Relaxed structures: I4/m Nb5Te4(110) on P4mm BaTiO3(210)

4 cells of Nb5Te4(110) on 3 of BaTiO3(210), with [1-13] along [1-20]; the film is strained by +3.3% and −3.2% in the plane and +0.2% along its normal. The learned potential PET-MAD placed the film on the substrate, for up to three pairs of terminations. DFT then relaxed up to 6 Å on each side of the interface, with the rest of the substrate held and the rest of the film rigid, and the same atoms of each slab alone.

The strained slab of I4/m Nb5Te4(110) alone (40 Nb and 32 Te atoms), relaxed in r2SCAN+rVV10:
72
Lattice="0 8.891 0 -12.1137 0 0 0 0 25.92" pbc="T T F"
Te -4.947 0.936 6.5
Te -11.004 5.382 6.5
Te -2.099 3.337 6.837
Te -8.155 7.783 6.837
Nb -7.522 1.584 7.472
Nb -4.933 3.548 7.526
Nb -1.465 6.029 7.472
Nb -10.99 7.994 7.526
Te -10.477 1.957 7.641
Te -4.42 6.403 7.641
Te -7.605 4.329 7.92
Te -1.548 8.774 7.919
Nb -3.495 1.723 8.906
Nb -0.001 4.109 8.856
Nb -9.552 6.169 8.906
Nb -6.057 8.555 8.856
Nb -9.005 0.109 9.435
Nb -2.948 4.554 9.435
Nb -6.148 2.338 9.636
Nb -0.092 6.783 9.636
Nb -11.715 0.712 9.938
Nb -9.023 2.844 9.942
Nb -5.658 5.158 9.938
Nb -2.966 7.29 9.942
Te -1.499 2.606 10.931
Te -7.556 7.051 10.931
Te -4.564 0.375 11.168
Te -10.62 4.821 11.168
Nb -7.296 0.857 11.745
Nb -4.268 3.08 11.745
Nb -1.239 5.303 11.745
Nb -10.325 7.525 11.745
Te -10.099 1.427 12.052
Te -7.07 3.65 12.052
Te -4.042 5.873 12.052
Te -1.014 8.096 12.052
Te -3.55 2.185 14.285
Te -0.522 4.408 14.285
Te -9.607 6.63 14.285
Te -6.579 8.853 14.285
Nb -9.377 0.532 14.59
Nb -6.349 2.755 14.59
Nb -3.32 4.978 14.59
Nb -0.292 7.2 14.59
Te -0.021 1.038 15.107
Te -9.106 3.261 15.107
Te -6.077 5.484 15.107
Te -3.049 7.706 15.107
Nb -4.76 0.667 16.35
Nb -1.732 2.89 16.35
Nb -10.817 5.112 16.35
Nb -7.788 7.335 16.35
Nb -7.615 1.318 16.736
Nb -4.587 3.541 16.736
Nb -1.558 5.764 16.736
Nb -10.644 7.986 16.736
Nb -10.464 1.938 17.251
Nb -7.435 4.161 17.251
Nb -4.407 6.384 17.251
Nb -1.378 8.606 17.251
Te -3.083 1.557 18.544
Te -0.055 3.779 18.544
Te -9.14 6.002 18.544
Te -6.112 8.225 18.544
Nb -5.857 2.101 18.685
Nb -2.829 4.323 18.685
Nb -11.914 6.546 18.685
Nb -8.886 8.769 18.685
Te -11.613 0.358 19.39
Te -8.584 2.581 19.39
Te -5.556 4.804 19.39
Te -2.527 7.026 19.39

The interface (33 Ba, 40 Nb, 99 O, 32 Te and 33 Ti atoms), relaxed in r2SCAN+rVV10:
237
Lattice="0 8.891 0 -12.1137 0 0 0 0 48" pbc="T T F"
O -8.236 2.6 7.104
O -4.198 2.6 7.104
O -0.16 2.6 7.104
Ti -10.056 2.871 7.536
Ti -6.018 2.871 7.536
Ti -1.98 2.871 7.536
O -10.118 7.292 7.548
O -6.081 7.292 7.548
O -2.043 7.292 7.548
Ba -8.084 8.812 8.185
Ba -4.046 8.812 8.185
Ba -0.008 8.812 8.185
O -10.139 4.438 8.283
O -6.101 4.438 8.283
O -2.063 4.438 8.283
O -10.162 1.781 8.938
O -6.124 1.781 8.938
O -2.086 1.781 8.938
Ti -10.031 6.333 8.992
Ti -5.993 6.333 8.992
Ti -1.955 6.333 8.992
O -8.168 6.262 9.218
O -4.13 6.262 9.218
O -0.092 6.262 9.218
Ba -12.109 3.646 10.125
Ba -8.071 3.646 10.125
Ba -4.033 3.646 10.125
O -10.164 8.058 10.095
O -6.126 8.058 10.095
O -2.088 8.058 10.095
O -8.183 0.906 10.889
O -4.145 0.906 10.889
O -0.107 0.906 10.889
Ti -10.019 0.82 11.026
Ti -5.981 0.82 11.026
Ti -1.944 0.82 11.026
O -10.146 5.273 11.039
O -6.108 5.273 11.039
O -2.07 5.273 11.039
O -10.153 2.625 11.811
O -6.115 2.625 11.811
O -2.077 2.625 11.811
Ba -12.102 7.054 11.807
Ba -8.065 7.054 11.807
Ba -4.027 7.054 11.807
O -10.139 0 12.739
O -6.101 0 12.739
O -2.063 0 12.739
Ti -10.026 4.446 12.739
O -8.161 4.446 12.739
Ti -5.989 4.446 12.739
O -4.123 4.446 12.739
Ti -1.951 4.446 12.739
O -0.085 4.446 12.739
Ba -12.101 1.778 13.628
Ba -8.063 1.778 13.628
Ba -4.025 1.778 13.628
O -10.139 6.224 13.628
O -6.101 6.224 13.628
O -2.063 6.224 13.628
O -10.139 3.556 14.517
O -6.101 3.556 14.517
O -2.063 3.556 14.517
Ti -10.026 8.002 14.517
O -8.161 8.002 14.517
Ti -5.989 8.002 14.517
O -4.123 8.002 14.517
Ti -1.951 8.002 14.517
O -0.085 8.002 14.517
O -10.139 0.889 15.406
O -6.101 0.889 15.406
O -2.063 0.889 15.406
Ba -12.101 5.335 15.406
Ba -8.063 5.335 15.406
Ba -4.025 5.335 15.406
Ti -10.026 2.667 16.296
O -8.161 2.667 16.296
Ti -5.989 2.667 16.296
O -4.123 2.667 16.296
Ti -1.951 2.667 16.296
O -0.085 2.667 16.296
O -10.139 7.113 16.296
O -6.101 7.113 16.296
O -2.063 7.113 16.296
Ba -12.101 0 17.185
Ba -8.063 0 17.185
Ba -4.025 0 17.185
O -10.139 4.446 17.185
O -6.101 4.446 17.185
O -2.063 4.446 17.185
O -10.139 1.778 18.074
O -6.101 1.778 18.074
O -2.063 1.778 18.074
Ti -10.026 6.224 18.074
O -8.161 6.224 18.074
Ti -5.989 6.224 18.074
O -4.123 6.224 18.074
Ti -1.951 6.224 18.074
O -0.085 6.224 18.074
Ba -12.101 3.556 18.963
Ba -8.063 3.556 18.963
Ba -4.025 3.556 18.963
O -10.139 8.002 18.963
O -6.101 8.002 18.963
O -2.063 8.002 18.963
Ti -10.026 0.889 19.852
O -8.161 0.889 19.852
Ti -5.989 0.889 19.852
O -4.123 0.889 19.852
Ti -1.951 0.889 19.852
O -0.085 0.889 19.852
O -10.139 5.335 19.852
O -6.101 5.335 19.852
O -2.063 5.335 19.852
O -6.098 2.696 20.721
Ba -12.11 7.126 20.723
Ba -8.049 7.121 20.727
O -10.152 2.692 20.788
O -2.068 2.708 20.784
Ba -4.046 7.149 20.753
O -10.143 0.027 21.576
O -6.104 0.047 21.597
O -2.08 0.064 21.594
Ti -10.002 4.426 21.641
Ti -5.956 4.477 21.599
Ti -1.967 4.478 21.593
O -8.175 4.449 21.668
O -4.115 4.46 21.657
O -0.124 4.457 21.705
Ba -8.054 1.745 22.491
Ba -0.015 1.748 22.476
Ba -4.031 1.76 22.508
O -10.164 6.212 22.465
O -6.101 6.188 22.537
O -2.092 6.237 22.497
O -0.089 7.98 23.34
O -6.098 3.508 23.351
Ti -10.032 7.853 23.35
Ti -2.014 7.906 23.423
O -8.146 7.974 23.364
O -4.109 8.026 23.403
O -10.129 3.658 23.548
Ti -6.029 7.96 23.479
O -2.116 3.679 23.563
O -10.125 0.846 24.251
O -6.175 0.825 24.416
O -2.049 0.89 24.442
Ba -8.022 5.308 24.439
Ba -0.021 5.319 24.378
Ba -4.067 5.346 24.555
O -0.045 2.639 25.042
Ti -6.007 2.772 25.04
O -10.118 7.125 25.038
Ti -10.098 2.431 25.124
Ti -1.942 2.688 25.121
O -2.086 7.147 25.081
O -6.095 7.196 25.126
O -4.125 2.517 25.193
O -8.218 2.562 25.249
Ba -12.079 8.732 25.833
O -6.118 4.263 25.924
Ba -8.151 8.806 25.981
Ba -4.079 8.839 25.98
O -1.907 3.746 26.657
O -10.451 1.817 26.879
Te -7.837 5.477 28.19
Te -1.702 0.939 28.304
Te -4.63 3.345 28.515
Te -10.636 7.784 28.683
Nb -11.093 1.748 28.829
Nb -1.711 3.656 28.753
Nb -5.2 6.043 29.052
Te -2.245 6.466 29.204
Te -8.201 2.045 29.276
Nb -7.788 8.073 29.267
Te -11.193 4.41 29.484
Te -5.091 8.816 29.526
Nb -3.168 1.77 30.533
Nb -6.622 4.167 30.494
Nb -9.241 6.185 30.605
Nb -0.656 8.55 30.556
Nb -3.615 4.598 31.021
Nb -9.804 0.271 31.07
Nb -0.542 2.431 31.156
Nb -6.517 6.83 31.252
Nb -7.015 0.784 31.549
Nb -9.744 2.986 31.529
Nb -0.923 5.288 31.516
Nb -3.635 7.387 31.526
Te -5.124 2.69 32.547
Te -11.189 7.142 32.583
Te -2.089 0.457 32.815
Te -8.12 4.897 32.821
Nb -11.442 0.957 33.327
Nb -2.357 3.179 33.327
Nb -5.385 5.402 33.327
Nb -8.414 7.625 33.327
Te -8.639 1.527 33.634
Te -11.668 3.749 33.634
Te -2.583 5.972 33.634
Te -5.611 8.195 33.634
Te -0.046 0.062 35.867
Te -3.074 2.284 35.867
Te -6.103 4.507 35.867
Te -9.131 6.73 35.867
Nb -9.361 0.631 36.173
Nb -0.276 2.854 36.173
Nb -3.304 5.077 36.173
Nb -6.333 7.3 36.173
Te -6.604 1.138 36.69
Te -9.633 3.36 36.69
Te -0.547 5.583 36.69
Te -3.576 7.806 36.69
Nb -1.865 0.766 37.932
Nb -4.893 2.989 37.932
Nb -7.921 5.212 37.932
Nb -10.95 7.434 37.932
Nb -11.123 1.417 38.318
Nb -2.038 3.64 38.318
Nb -5.066 5.863 38.318
Nb -8.095 8.086 38.318
Nb -8.275 2.037 38.834
Nb -11.303 4.26 38.834
Nb -2.218 6.483 38.834
Nb -5.246 8.706 38.834
Te -3.541 1.656 40.126
Te -6.57 3.879 40.126
Te -9.598 6.102 40.126
Te -0.513 8.324 40.126
Nb -0.767 2.2 40.267
Nb -3.796 4.423 40.267
Nb -6.824 6.645 40.267
Nb -9.852 8.868 40.267
Te -7.125 0.458 40.973
Te -10.154 2.68 40.973
Te -1.069 4.903 40.973
Te -4.097 7.126 40.973
